Relaxed structures from a DFT study of these cases:
- the sublimation Zr2(C6H18N4Si)2(NMe2)4(s) → Zr2(C6H18N4Si)2(NMe2)4(g) (C6H18N4Si has SMILES CN(C)[Si]([N-2])(N(C)C)N(C)C); molecular crystal, 2 formula units per primitive cell
- the sublimation 1/2 Zr2(C6H18N4Si)2(NMe2)4(s) → ZrC10H30N6Si(g) (C6H18N4Si has SMILES CN(C)[Si]([N-2])(N(C)C)N(C)C); molecular crystal, 2 formula units per primitive cell
- gaseous Zr2(C6H18N4Si)2(NMe2)4 in the saturated vapor over solid Zr2(C6H18N4Si)2(NMe2)4 (C6H18N4Si has SMILES CN(C)[Si]([N-2])(N(C)C)N(C)C); molecular crystal, 2 formula units per primitive cell
- gaseous ZrC10H30N6Si in the saturated vapor over solid Zr2(C6H18N4Si)2(NMe2)4 (C6H18N4Si has SMILES CN(C)[Si]([N-2])(N(C)C)N(C)C); molecular crystal, 2 formula units per primitive cell
- gaseous Zr2(C6H18N4Si)2(NMe2)4 (C6H18N4Si has SMILES CN(C)[Si]([N-2])(N(C)C)N(C)C); 2 formula units per primitive cell
- gaseous ZrC10H30N6Si, the monomer of Zr2(C6H18N4Si)2(NMe2)4 (C6H18N4Si has SMILES CN(C)[Si]([N-2])(N(C)C)N(C)C); 2 formula units per primitive cell

They can include metastable forms, forms that only their symmetry keeps from distorting, and reference structures, such as a clean host or a free molecule. Many lattices were held, and may come from another functional.

The crystal (ZrC10H30N6Si), relaxed in rev-vdW-DF2 with the lattice free:
{"group": "C2/c", "cell": {"a": 16.911, "b": 12.743, "c": 15.649, "beta": 90.9}, "sites": [["C", "8f", 0.0227, 0.1215, 0.1006], ["C", "8f", 0.0397, 0.1907, 0.8675], ["C", "8f", 0.0616, 0.4478, 0.0985], ["C", "8f", 0.1097, 0.3762, 0.5756], ["C", "8f", 0.1344, 0.1868, 0.1801], ["C", "8f", 0.1421, 0.3904, 0.3574], ["C", "8f", 0.148, 0.4289, 0.812], ["C", "8f", 0.1495, 0.1265, 0.7868], ["C", "8f", 0.1769, 0.0729, 0.5658], ["C", "8f", 0.1992, 0.077, 0.4142], ["H", "8f", 0.0002, 0.0969, 0.0371], ["H", "8f", 0.0025, 0.1289, 0.6541], ["H", "8f", 0.0033, 0.4696, 0.07], ["H", "8f", 0.0175, 0.0525, 0.1439], ["H", "8f", 0.0182, 0.1826, 0.3747], ["H", "8f", 0.0208, 0.2168, 0.9316], ["H", "8f", 0.0319, 0.259, 0.824], ["H", "8f", 0.0559, 0.3508, 0.5394], ["H", "8f", 0.057, 0.4577, 0.1686], ["H", "8f", 0.0731, 0.3644, 0.0852], ["H", "8f", 0.0813, 0.3796, 0.3312], ["H", "8f", 0.0866, 0.4296, 0.7856], ["H", "8f", 0.0972, 0.2471, 0.2114], ["H", "8f", 0.1004, 0.3563, 0.6436], ["H", "8f", 0.1123, 0.0717, 0.5547], ["H", "8f", 0.1156, 0.0605, 0.7576], ["H", "8f", 0.1367, 0.0652, 0.3955], ["H", "8f", 0.137, 0.118, 0.2239], ["H", "8f", 0.1445, 0.1936, 0.7415], ["H", "8f", 0.1492, 0.3364, 0.4119], ["H", "8f", 0.1597, 0.3287, 0.5534], ["H", "8f", 0.1619, 0.3487, 0.8333], ["H", "8f", 0.1835, 0.3647, 0.3071], ["H", "8f", 0.1876, 0.4498, 0.7585], ["H", "8f", 0.1899, 0.0318, 0.626], ["H", "8f", 0.1949, 0.2189, 0.1758], ["H", "8f", 0.1952, 0.1561, 0.5729], ["H", "8f", 0.2095, 0.1627, 0.4206], ["H", "8f", 0.2122, 0.103, 0.7904], ["H", "8f", 0.2368, 0.0476, 0.3629], ["N", "8f", 0.1032, 0.159, 0.0961], ["N", "8f", 0.1208, 0.1533, 0.8705], ["N", "8f", 0.1254, 0.4874, 0.5656], ["N", "8f", 0.1566, 0.4983, 0.3827], ["N", "8f", 0.2023, 0.3353, 0.9927], ["N", "8f", 0.2177, 0.0219, 0.4946], ["Si", "8f", 0.1857, 0.4657, 0.9854], ["Zr", "8f", 0.1743, 0.1757, 0.9893]]}

A free molecule (20 C, 60 H, 12 N, 2 Si and 2 Zr atoms), relaxed in rev-vdW-DF2:
96
pbc="F F F"
H 4.143 0.956 4.285
H 3.425 2.522 3.839
H 4.822 1.887 2.923
H 4.4 -0.182 1.417
H 2.728 -0.842 1.433
H 3.77 -0.99 2.877
H 0.479 4.729 3.57
H 2.109 4.315 2.979
H 1.597 3.807 4.611
H 0.009 1.886 4.834
H -0.707 1.21 3.334
H -1.174 2.842 3.896
H -4.143 -0.956 -4.285
H -3.425 -2.522 -3.839
H -4.822 -1.887 -2.923
H -4.4 0.182 -1.417
H -2.728 0.842 -1.433
H -3.77 0.99 -2.877
H -0.479 -4.729 -3.57
H -2.109 -4.315 -2.979
H -1.597 -3.807 -4.611
H -0.009 -1.886 -4.834
H 0.707 -1.21 -3.334
H 1.174 -2.842 -3.896
H 3.154 -1.195 -2.686
H 2.636 -1.081 -0.983
H 4.106 -0.22 -1.531
H 3.808 1.731 -3.093
H 2.154 2.28 -3.469
H 2.781 0.768 -4.188
H -3.154 1.195 2.686
H -2.636 1.081 0.983
H -4.106 0.22 1.531
H -3.808 -1.731 3.093
H -2.154 -2.28 3.469
H -2.781 -0.768 4.188
H -1.334 4.62 -1.194
H -1.473 3.436 0.138
H -2.602 3.366 -1.244
H 1.334 -4.62 1.194
H 1.473 -3.436 -0.138
H 2.602 -3.366 1.244
H 2.226 4.878 0.837
H 0.558 4.236 0.792
H 1.481 4.431 -0.725
H 3.576 3.075 -0.979
H 3.856 1.698 0.113
H 4.103 3.372 0.703
H -2.226 -4.878 -0.837
H -0.558 -4.236 -0.792
H -1.481 -4.431 0.725
H -3.576 -3.075 0.979
H -3.856 -1.698 -0.113
H -4.103 -3.372 -0.703
H -1.83 2.504 -3.392
H -0.157 1.924 -3.559
H -0.483 3.68 -3.5
H 1.83 -2.504 3.392
H 0.157 -1.924 3.559
H 0.483 -3.68 3.5
N 2.952 0.927 2.538
N 0.739 2.704 3.001
N -2.952 -0.927 -2.538
N -0.739 -2.704 -3.001
N 2.249 0.649 -2.128
N -2.249 -0.649 2.128
N -0.638 2.654 -1.63
N 0.638 -2.654 1.63
N 0.561 0.588 1.081
N -0.561 -0.588 -1.081
C 3.874 1.607 3.431
C 3.487 -0.326 2.036
C 1.256 3.938 3.562
C -0.33 2.13 3.805
C -3.874 -1.607 -3.431
C -3.487 0.326 -2.036
C -1.256 -3.938 -3.562
C 0.33 -2.13 -3.805
C 3.069 -0.506 -1.819
C 2.765 1.385 -3.263
C -3.069 0.506 1.819
C -2.765 -1.385 3.263
C -1.546 3.555 -0.955
C 1.546 -3.555 0.955
C 1.554 4.15 0.341
C 3.471 2.725 0.061
C -1.554 -4.15 -0.341
C -3.471 -2.725 -0.061
N 2.059 2.776 0.475
N -2.059 -2.776 -0.475
C -0.784 2.698 -3.075
C 0.784 -2.698 3.075
Si 1.562 1.706 1.852
Si -1.562 -1.706 -1.852
Zr 0.602 1.14 -0.945
Zr -0.602 -1.14 0.945

A free molecule (20 C, 60 H, 12 N, 2 Si and 2 Zr atoms), relaxed in rev-vdW-DF2:
96
pbc="F F F"
H 4.392 -0.232 1.407
H 2.722 -0.897 1.385
H 3.762 -1.118 2.821
H 3.407 2.338 3.966
H 4.807 1.753 3.021
H 4.127 0.752 4.332
H 1.582 3.582 4.797
H 0.462 4.553 3.804
H 2.092 4.171 3.191
H -0.001 1.644 4.923
H -0.724 1.051 3.391
H -1.186 2.651 4.042
H -4.127 -0.752 -4.332
H -3.407 -2.338 -3.966
H -4.807 -1.753 -3.021
H -4.392 0.232 -1.407
H -2.722 0.897 -1.385
H -3.762 1.118 -2.821
H -2.092 -4.171 -3.191
H -1.582 -3.582 -4.797
H -0.462 -4.553 -3.804
H 1.186 -2.651 -4.042
H 0.001 -1.644 -4.923
H 0.724 -1.051 -3.391
H 3.171 -1.078 -2.73
H 2.632 -1.061 -1.03
H 4.113 -0.179 -1.507
H 3.844 1.86 -2.965
H 2.197 2.44 -3.323
H 2.82 0.966 -4.121
H -3.171 1.078 2.73
H -2.632 1.061 1.03
H -4.113 0.179 1.507
H -3.844 -1.86 2.965
H -2.197 -2.44 3.323
H -2.82 -0.966 4.121
H -1.33 4.667 -1.058
H -1.486 3.447 0.239
H -2.595 3.412 -1.16
H 1.33 -4.667 1.058
H 1.486 -3.447 -0.239
H 2.595 -3.412 1.16
H 2.187 4.843 1.079
H 0.526 4.186 0.994
H 1.454 4.464 -0.507
H 3.567 3.147 -0.814
H 3.854 1.718 0.209
H 4.08 3.362 0.885
H -2.187 -4.843 -1.079
H -0.526 -4.186 -0.994
H -1.454 -4.464 0.507
H -3.854 -1.718 -0.209
H -4.08 -3.362 -0.885
H -3.567 -3.147 0.814
H -1.796 2.599 -3.316
H -0.117 2.036 -3.478
H -0.456 3.787 -3.38
H 1.796 -2.599 3.316
H 0.117 -2.036 3.478
H 0.456 -3.787 3.38
N 2.94 0.812 2.583
N 0.724 2.56 3.135
N -2.94 -0.812 -2.583
N -0.724 -2.56 -3.135
N 2.27 0.736 -2.076
N -2.27 -0.736 2.076
N -0.624 2.715 -1.537
N 0.624 -2.715 1.537
N 0.548 0.543 1.111
N -0.548 -0.543 -1.111
C 3.478 -0.411 2.016
C 3.858 1.446 3.511
C 1.24 3.764 3.756
C -0.343 1.944 3.91
C -3.858 -1.446 -3.511
C -3.478 0.411 -2.016
C -1.24 -3.764 -3.756
C 0.343 -1.944 -3.91
C 3.08 -0.441 -1.824
C 2.8 1.531 -3.163
C -3.08 0.441 1.824
C -2.8 -1.531 3.163
C -1.543 3.596 -0.851
C 1.543 -3.596 0.851
C 1.525 4.132 0.544
C 3.458 2.742 0.207
C -1.525 -4.132 -0.544
C -3.458 -2.742 -0.207
N 2.044 2.759 0.614
N -2.044 -2.759 -0.614
C -0.755 2.793 -2.982
C 0.755 -2.793 2.982
Si 1.548 1.622 1.937
Si -1.548 -1.622 -1.937
Zr 0.61 1.178 -0.891
Zr -0.61 -1.178 0.891

A free molecule (10 C, 30 H, 6 N, 1 Si and 1 Zr atoms), relaxed in rev-vdW-DF2:
48
pbc="F F F"
H 3.345 -1.167 3.208
H 3.558 -0.445 1.596
H 3.172 -2.182 1.752
H 0.79 -2.8 2.542
H -0.301 -1.42 2.917
H 1.099 -1.776 3.971
H 3.266 2.646 -0.363
H 3.411 0.88 -0.19
H 3.904 1.95 1.151
H 2.074 3.157 2.447
H 0.381 2.873 1.932
H 1.485 3.841 0.903
H -3.821 -2.844 1.096
H -2.283 -2.225 1.762
H -2.284 -3.641 0.667
H -2.825 -3.28 -1.737
H -3.112 -1.62 -2.32
H -4.338 -2.434 -1.312
H -0.855 3.352 -2.178
H -0.994 3.086 -0.412
H -2.385 3.722 -1.339
H 2.31 0.061 -1.971
H 1.108 1.363 -1.709
H 0.707 -0.04 -2.747
H 0.529 -2.29 -1.667
H 0.55 -2.402 0.115
H 2.064 -2.066 -0.776
H -3.604 2.19 -2.868
H -3.053 0.502 -3.021
H -2.075 1.827 -3.713
N -0.795 0.587 1.372
N 1.553 -0.847 2.128
N 1.798 1.747 0.866
N -2.603 -1.753 -0.268
N -1.985 1.643 -1.593
C 2.966 -1.172 2.167
C 0.744 -1.756 2.922
C 3.151 1.803 0.348
C 1.417 2.961 1.574
C -2.753 -2.653 0.865
C -3.246 -2.292 -1.454
C -1.534 3.01 -1.367
C 1.234 0.279 -1.83
C 0.974 -1.871 -0.748
N 0.699 -0.424 -0.649
C -2.707 1.535 -2.847
Si 0.835 0.326 1.079
Zr -1.573 0.059 -0.301

A free molecule (10 C, 30 H, 6 N, 1 Si and 1 Zr atoms), relaxed in rev-vdW-DF2:
48
pbc="F F F"
H 3.995 -2.035 1.589
H 3.833 -1.755 -0.161
H 3.255 -3.289 0.557
H 1.193 -3.053 2.219
H 0.527 -1.399 2.392
H 2.139 -1.775 3.037
H 2.324 -0.713 -3.352
H 2.287 -1.966 -2.078
H 3.813 -1.129 -2.463
H 4.035 1.316 -1.733
H 2.635 2.04 -0.88
H 2.545 1.702 -2.64
H -2.155 0.688 4.375
H -0.546 0.284 3.712
H -1.791 -0.992 3.901
H -3.78 -0.934 2.381
H -3.856 0.313 1.111
H -4.113 0.767 2.818
H -1.195 3.054 -2.68
H 0.108 3.013 -1.45
H -1.103 4.326 -1.433
H -0.066 -1.361 -2.71
H -0.086 0.398 -2.397
H -1.607 -0.54 -2.324
H -1.887 -2.223 -0.589
H -0.759 -2.298 0.789
H -0.261 -2.938 -0.802
H -3.401 3.83 -0.694
H -3.831 2.164 -0.229
H -3.536 2.566 -1.945
N 0.871 1.102 0.843
N 2.036 -1.582 0.928
N 2.402 0.012 -1.356
N -2.085 0.354 2.275
N -1.791 2.434 -0.73
C 3.336 -2.193 0.712
C 1.445 -1.973 2.196
C 2.718 -0.991 -2.352
C 2.929 1.33 -1.666
C -1.621 0.07 3.623
C -3.513 0.118 2.145
C -0.956 3.24 -1.61
C -0.526 -0.563 -2.097
C -0.827 -2.134 -0.293
N -0.304 -0.804 -0.656
C -3.195 2.76 -0.906
Si 1.395 -0.26 0.016
Zr -1.03 1.021 0.607
